Relaxed structures: F-43m SiC(110) on R-3m Bi2Te2S(0001)

7 cells of SiC(110) on 6 of Bi2Te2S(0001), with [001] along [1-210]; the film is strained by +2.8% and −2.1% in the plane and +0.6% along its normal. The learned potential PET-MAD placed the film on the substrate, for up to three pairs of terminations. DFT then relaxed up to 6 Å on each side of the interface, with the rest of the substrate held and the rest of the film rigid, and the same atoms of each slab alone.

The interface (36 Bi, 84 C, 18 S, 84 Si and 36 Te atoms), relaxed in r2SCAN+rVV10:
258
Lattice="4.2592 0 0 0 22.1314 0 0 0 60.48" pbc="T T F"
Te 0.006 0.003 6.664
Te 2.135 3.692 6.664
Te 0.006 7.38 6.664
Te 2.135 11.069 6.664
Te 0.006 14.757 6.664
Te 2.135 18.446 6.664
Bi 2.135 1.235 8.436
Bi 0.005 4.924 8.436
Bi 2.135 8.612 8.436
Bi 0.005 12.301 8.436
Bi 2.135 15.989 8.436
Bi 0.005 19.678 8.436
S 0.005 2.462 10.179
S 2.134 6.15 10.179
S 0.005 9.839 10.179
S 2.134 13.527 10.179
S 0.005 17.216 10.179
S 2.134 20.905 10.179
Bi 0 0 11.903
Bi 2.13 3.689 11.903
Bi 0 7.377 11.903
Bi 2.13 11.066 11.903
Bi 0 14.754 11.903
Bi 2.13 18.443 11.903
Te 2.13 1.23 13.68
Te 0 4.918 13.68
Te 2.13 8.607 13.68
Te 0 12.295 13.68
Te 2.13 15.984 13.68
Te 0 19.672 13.68
Te 0 2.459 16.859
Te 2.13 6.148 16.859
Te 0 9.836 16.859
Te 2.13 13.525 16.859
Te 0 17.213 16.859
Te 2.13 20.902 16.859
Bi 0 0 18.636
Bi 2.13 3.689 18.636
Bi 0 7.377 18.636
Bi 2.13 11.066 18.636
Bi 0 14.754 18.636
Bi 2.13 18.443 18.636
S 2.13 1.23 20.367
S 0 4.918 20.367
S 2.13 8.607 20.367
S 0 12.295 20.367
S 2.13 15.984 20.367
S 0 19.672 20.367
Bi 0 2.459 22.097
Bi 2.13 6.148 22.097
Bi 0 9.836 22.097
Bi 2.13 13.525 22.097
Bi 0 17.213 22.097
Bi 2.13 20.902 22.097
Te 0 0 23.874
Te 2.13 3.689 23.874
Te 0 7.377 23.874
Te 2.13 11.066 23.874
Te 0 14.754 23.874
Te 2.13 18.443 23.874
Te 2.13 1.23 27.053
Te 0 4.918 27.053
Te 2.13 8.607 27.053
Te 0 12.295 27.053
Te 2.13 15.984 27.053
Te 0 19.672 27.053
Bi 0 2.459 28.83
Bi 2.13 6.148 28.83
Bi 0 9.836 28.83
Bi 2.13 13.525 28.83
Bi 0 17.213 28.83
Bi 2.13 20.902 28.83
S 2.112 3.704 30.513
S 2.138 11.076 30.531
S 2.13 18.46 30.501
S 4.24 7.382 30.594
S 4.209 14.809 30.63
S 4.257 22.033 30.603
Bi 4.21 4.936 32.222
Bi 4.219 12.334 32.232
Bi 4.207 19.687 32.236
Bi 2.156 1.234 32.343
Bi 2.167 8.655 32.343
Bi 2.2 16 32.455
Te 2.079 6.157 33.99
Te 2.11 13.511 34.043
Te 2.089 20.894 34.012
Te 0.038 2.44 34.119
Te 0.02 9.918 34.129
Te 0.018 17.221 34.3
C 2.315 2.823 37.045
C 2.318 9.108 37.039
C 2.342 12.274 37.033
C 2.341 15.446 37.006
C 2.333 18.633 37.002
C 2.342 21.802 37.046
C 2.334 5.964 37.075
Si 3.212 17.039 37.078
Si 3.162 1.25 37.223
Si 3.168 10.69 37.195
Si 3.155 13.87 37.24
Si 3.15 20.203 37.244
Si 3.144 4.384 37.278
Si 3.144 7.548 37.281
Si 1.221 2.811 38.536
Si 1.218 5.966 38.549
Si 1.224 9.126 38.531
C 0.186 10.701 38.541
Si 1.227 12.279 38.514
C 0.202 13.87 38.543
Si 1.235 15.462 38.492
C 0.188 17.037 38.498
Si 1.231 18.614 38.494
C 0.196 20.204 38.546
Si 1.225 21.79 38.523
C 0.186 1.235 38.552
C 0.189 4.388 38.575
C 0.191 7.547 38.573
Si 3.345 1.227 40.127
C 2.285 2.807 40.12
Si 3.341 4.388 40.142
C 2.285 5.97 40.128
Si 3.342 7.551 40.141
C 2.288 9.131 40.117
Si 3.343 10.715 40.118
C 2.289 12.296 40.106
Si 3.352 13.878 40.117
C 2.291 15.457 40.093
Si 3.353 17.037 40.086
C 2.288 18.615 40.095
Si 3.347 20.194 40.119
C 2.289 21.778 40.111
Si 1.229 15.461 41.646
C 0.164 17.035 41.644
Si 1.226 18.612 41.648
C 0.169 1.225 41.661
Si 1.222 2.806 41.663
C 0.169 4.39 41.666
Si 1.222 5.971 41.667
C 0.17 7.553 41.666
Si 1.223 9.137 41.66
C 0.166 10.715 41.656
Si 1.226 12.295 41.654
C 0.171 13.877 41.656
C 0.168 20.195 41.657
Si 1.226 21.774 41.657
Si 3.35 1.228 43.206
C 2.295 2.808 43.205
Si 3.35 4.389 43.206
C 2.295 5.97 43.205
Si 3.35 7.551 43.206
C 2.295 9.132 43.205
Si 3.35 10.713 43.206
C 2.295 12.293 43.205
Si 3.35 13.874 43.206
C 2.295 15.455 43.205
Si 3.35 17.036 43.206
C 2.295 18.616 43.205
Si 3.35 20.198 43.206
C 2.295 21.778 43.205
C 0.165 1.228 44.753
Si 1.221 2.808 44.753
C 0.165 4.389 44.753
Si 1.221 5.97 44.753
C 0.165 7.551 44.753
Si 1.221 9.132 44.753
C 0.165 10.712 44.753
Si 1.221 12.293 44.753
C 0.165 13.874 44.753
Si 1.221 15.455 44.753
C 0.165 17.036 44.753
Si 1.221 18.617 44.753
C 0.165 20.197 44.753
Si 1.221 21.778 44.753
Si 3.35 1.228 46.3
C 2.295 2.808 46.3
Si 3.35 4.389 46.3
C 2.295 5.97 46.3
Si 3.35 7.551 46.3
C 2.295 9.132 46.3
Si 3.35 10.713 46.3
C 2.295 12.293 46.3
Si 3.35 13.874 46.3
C 2.295 15.455 46.3
Si 3.35 17.036 46.3
C 2.295 18.616 46.3
Si 3.35 20.198 46.3
C 2.295 21.778 46.3
C 0.165 1.228 47.847
Si 1.221 2.808 47.847
C 0.165 4.389 47.847
Si 1.221 5.97 47.847
C 0.165 7.551 47.847
Si 1.221 9.132 47.847
C 0.165 10.712 47.847
Si 1.221 12.293 47.847
C 0.165 13.874 47.847
Si 1.221 15.455 47.847
C 0.165 17.036 47.847
Si 1.221 18.617 47.847
C 0.165 20.197 47.847
Si 1.221 21.778 47.847
Si 3.353 1.228 49.393
C 2.299 2.81 49.389
Si 3.353 4.39 49.393
C 2.299 5.971 49.389
Si 3.353 7.552 49.393
C 2.299 9.133 49.389
Si 3.353 10.713 49.393
C 2.299 12.294 49.389
Si 3.353 13.875 49.393
C 2.299 15.456 49.389
Si 3.353 17.037 49.393
C 2.299 18.618 49.389
Si 3.353 20.198 49.393
C 2.299 21.779 49.389
C 0.161 1.228 50.941
Si 1.219 2.809 50.916
C 0.161 4.39 50.941
Si 1.219 5.97 50.916
C 0.161 7.551 50.941
Si 1.219 9.132 50.916
C 0.161 10.713 50.941
Si 1.219 12.294 50.916
C 0.161 13.875 50.941
Si 1.219 15.455 50.916
C 0.161 17.036 50.941
Si 1.219 18.617 50.916
C 0.161 20.198 50.941
Si 1.219 21.778 50.916
Si 3.353 1.226 52.526
C 2.323 2.807 52.495
Si 3.353 4.388 52.526
C 2.323 5.969 52.495
Si 3.353 7.549 52.526
C 2.323 9.13 52.495
Si 3.353 10.711 52.526
C 2.323 12.292 52.495
Si 3.353 13.873 52.526
C 2.323 15.454 52.495
Si 3.353 17.034 52.526
C 2.323 18.615 52.495
Si 3.353 20.196 52.526
C 2.323 21.777 52.495
Si 0.998 2.81 53.784
Si 0.998 5.971 53.784
Si 0.998 9.133 53.784
Si 0.998 12.295 53.784
Si 0.998 15.456 53.784
Si 0.998 18.618 53.784
Si 0.998 21.779 53.784
C 0.214 1.226 54.006
C 0.214 4.388 54.006
C 0.214 7.549 54.006
C 0.214 10.711 54.006
C 0.214 13.873 54.006
C 0.214 17.034 54.006
C 0.214 20.196 54.006

The strained slab of F-43m SiC(110) alone (84 C and 84 Si atoms), relaxed in r2SCAN+rVV10:
168
Lattice="4.2592 0 0 0 22.1314 0 0 0 30.24" pbc="T T F"
C 2.27 2.798 6.62
C 2.27 5.96 6.62
C 2.27 9.121 6.62
C 2.27 12.283 6.62
C 2.27 15.445 6.62
C 2.27 18.606 6.62
C 2.27 21.768 6.62
Si 3.08 1.217 6.842
Si 3.08 4.379 6.842
Si 3.08 7.541 6.842
Si 3.08 10.702 6.842
Si 3.08 13.864 6.842
Si 3.08 17.026 6.842
Si 3.08 20.187 6.842
C 0.128 1.218 8.145
Si 1.162 2.798 8.108
C 0.128 4.379 8.145
Si 1.162 5.96 8.108
C 0.128 7.541 8.145
Si 1.161 9.121 8.107
C 0.128 10.702 8.145
Si 1.161 12.283 8.107
C 0.128 13.864 8.145
Si 1.161 15.445 8.107
C 0.128 17.026 8.145
Si 1.162 18.606 8.108
C 0.128 20.187 8.145
Si 1.161 21.768 8.108
Si 3.283 1.217 9.719
C 2.224 2.799 9.703
Si 3.283 4.379 9.719
C 2.224 5.96 9.703
Si 3.283 7.541 9.719
C 2.224 9.122 9.703
Si 3.283 10.702 9.719
C 2.224 12.283 9.703
Si 3.283 13.864 9.719
C 2.224 15.445 9.703
Si 3.283 17.026 9.719
C 2.224 18.606 9.703
Si 3.283 20.187 9.719
C 2.224 21.768 9.703
Si 1.163 2.798 11.25
Si 1.163 5.96 11.25
Si 1.163 9.121 11.25
Si 1.163 12.283 11.25
Si 1.163 15.444 11.25
Si 1.163 18.606 11.25
Si 1.163 21.768 11.25
C 0.107 1.217 11.254
C 0.107 4.379 11.254
C 0.107 7.54 11.254
C 0.107 10.702 11.254
C 0.107 13.864 11.254
C 0.107 17.025 11.254
C 0.107 20.187 11.254
Si 3.289 1.217 12.8
C 2.233 2.798 12.8
Si 3.289 4.379 12.8
C 2.233 5.959 12.8
Si 3.289 7.54 12.8
C 2.233 9.121 12.8
Si 3.289 10.702 12.8
C 2.233 12.283 12.8
Si 3.289 13.864 12.8
C 2.233 15.444 12.8
Si 3.289 17.025 12.8
C 2.233 18.606 12.8
Si 3.289 20.187 12.8
C 2.233 21.767 12.8
C 0.103 1.217 14.347
Si 1.159 2.798 14.347
C 0.103 4.379 14.347
Si 1.159 5.96 14.347
C 0.103 7.54 14.347
Si 1.159 9.121 14.347
C 0.103 10.702 14.347
Si 1.159 12.283 14.347
C 0.103 13.864 14.347
Si 1.159 15.444 14.347
C 0.103 17.025 14.347
Si 1.159 18.606 14.347
C 0.103 20.187 14.347
Si 1.159 21.768 14.347
Si 3.289 1.217 15.894
C 2.233 2.798 15.894
Si 3.289 4.379 15.894
C 2.233 5.959 15.894
Si 3.289 7.54 15.894
C 2.233 9.121 15.894
Si 3.289 10.702 15.894
C 2.233 12.283 15.894
Si 3.289 13.864 15.894
C 2.233 15.444 15.894
Si 3.289 17.025 15.894
C 2.233 18.606 15.894
Si 3.289 20.187 15.894
C 2.233 21.767 15.894
C 0.103 1.217 17.441
Si 1.159 2.798 17.442
C 0.103 4.379 17.441
Si 1.159 5.96 17.442
C 0.103 7.54 17.441
Si 1.159 9.121 17.442
C 0.103 10.702 17.441
Si 1.159 12.283 17.442
C 0.103 13.864 17.441
Si 1.159 15.444 17.442
C 0.103 17.025 17.441
Si 1.159 18.606 17.442
C 0.103 20.187 17.441
Si 1.159 21.768 17.442
Si 3.291 1.218 18.987
C 2.237 2.799 18.984
Si 3.291 4.38 18.987
C 2.237 5.961 18.984
Si 3.291 7.541 18.987
C 2.237 9.122 18.984
Si 3.291 10.703 18.987
C 2.237 12.284 18.984
Si 3.291 13.864 18.987
C 2.237 15.445 18.984
Si 3.291 17.026 18.987
C 2.237 18.607 18.984
Si 3.291 20.188 18.987
C 2.237 21.769 18.984
C 0.099 1.218 20.535
Si 1.157 2.798 20.51
C 0.099 4.379 20.535
Si 1.157 5.96 20.51
C 0.099 7.541 20.535
Si 1.157 9.121 20.51
C 0.099 10.702 20.535
Si 1.157 12.283 20.51
C 0.099 13.864 20.535
Si 1.157 15.445 20.51
C 0.099 17.026 20.535
Si 1.157 18.606 20.51
C 0.099 20.187 20.535
Si 1.157 21.768 20.51
Si 3.291 1.216 22.12
C 2.261 2.797 22.089
Si 3.291 4.377 22.12
C 2.261 5.958 22.089
Si 3.291 7.539 22.12
C 2.261 9.12 22.089
Si 3.291 10.7 22.12
C 2.261 12.281 22.089
Si 3.291 13.862 22.12
C 2.261 15.443 22.089
Si 3.291 17.024 22.12
C 2.261 18.605 22.089
Si 3.291 20.185 22.12
C 2.261 21.766 22.089
Si 0.937 2.799 23.378
Si 0.937 5.961 23.378
Si 0.937 9.122 23.378
Si 0.937 12.284 23.378
Si 0.937 15.446 23.378
Si 0.937 18.607 23.378
Si 0.937 21.769 23.378
C 0.152 1.216 23.601
C 0.152 4.377 23.601
C 0.152 7.539 23.601
C 0.152 10.7 23.601
C 0.152 13.862 23.601
C 0.152 17.024 23.601
C 0.152 20.185 23.601
